Crystal record: BaScAlO4 (Imma)

BaScAlO4 was derived from BaSc2O4 (Fd-3m; itself a constructed crystal) by replacing 50% of the Sc by Al in an ordered pattern.

How was it computed?
r2SCAN: meta-GGA DFT (VASP), gave the structure
HSE06: hybrid DFT (VASP), at the r2SCAN geometry
PBEsol: plane-wave DFT (VASP), relaxed for itself
MACE-MPA-0: machine-learned potential, relaxed for itself

Computing times, on virtual CPUs of a shared Intel Xeon server
Method | k-points | One run
r2SCAN (VASP) | 4×4×4 | 3.2 min on 2 CPUs
PBEsol (VASP) | 4×4×4 | 3.2 min on 1 CPU
LAK (VASP) | 4×4×4 | 2.7 min on 4 CPUs
MS0 (VASP) | 4×4×4 | 3.3 min on 2 CPUs
HSE06 (VASP) | 3×3×3 | 8.7 min on 16 CPUs
DD-r2SCANH (VASP) | 3×3×3 | 9.4 min on 16 CPUs
MACE-MPA-0 | n/a | under 1 s on 1 CPU
One run is the wall time to compute the 14-atom cell from scratch, at fixed geometry with those k-points, plus any analysis of its bands, orbitals and charges, which differs between methods. One run of DD-r2SCANH (VASP) leaves out the run for its permittivity.

What does the calculation predict?
Property | r2SCAN | HSE06 | PBEsol | MACE-MPA-0
Band gap (eV) | 2.91 | 3.94 | 2.36 | n/a
Formation energy (eV/atom) | −3.187 | n/a | −3.010 | −2.980
Volume per atom (Å³) | 13.63 | n/a | 13.49 | 14.14
Mean static permittivity | n/a | n/a | 20.4 | n/a
Bulk modulus (GPa) | 138 | n/a | 135 | 131
Harmonic-mean electron mass (m_e) | 0.711 | n/a | 0.592 | n/a

In r2SCAN the gap is indirect; the valence edge is mainly O p. The force field rigid-ion Morse has no result, as it relaxes the crystal to another structure.

What is known of its stability?
At 0 K, PBEsol finds no imaginary vibration at the zone centre.

Where are the atoms?
data_BaScAlO4
_symmetry_space_group_name_H-M 'Imma'
_symmetry_Int_Tables_number 74
_cell_length_a 6.196
_cell_length_b 6.671
_cell_length_c 9.23
_cell_angle_alpha 90
_cell_angle_beta 90
_cell_angle_gamma 90
loop_
_atom_site_label
_atom_site_fract_x
_atom_site_fract_y
_atom_site_fract_z
O1 0 0.5624 0.233
O2 0.2147 0.75 0.0363
Sc1 0 0 0
Al1 0.25 0.25 0.75
Ba1 0 0.25 0.3659

Ba has 4 O at 2.37 to 2.42 Å; Sc has 6 O at 2.16 to 2.19 Å; Al has 6 O at 1.98 to 2.00 Å.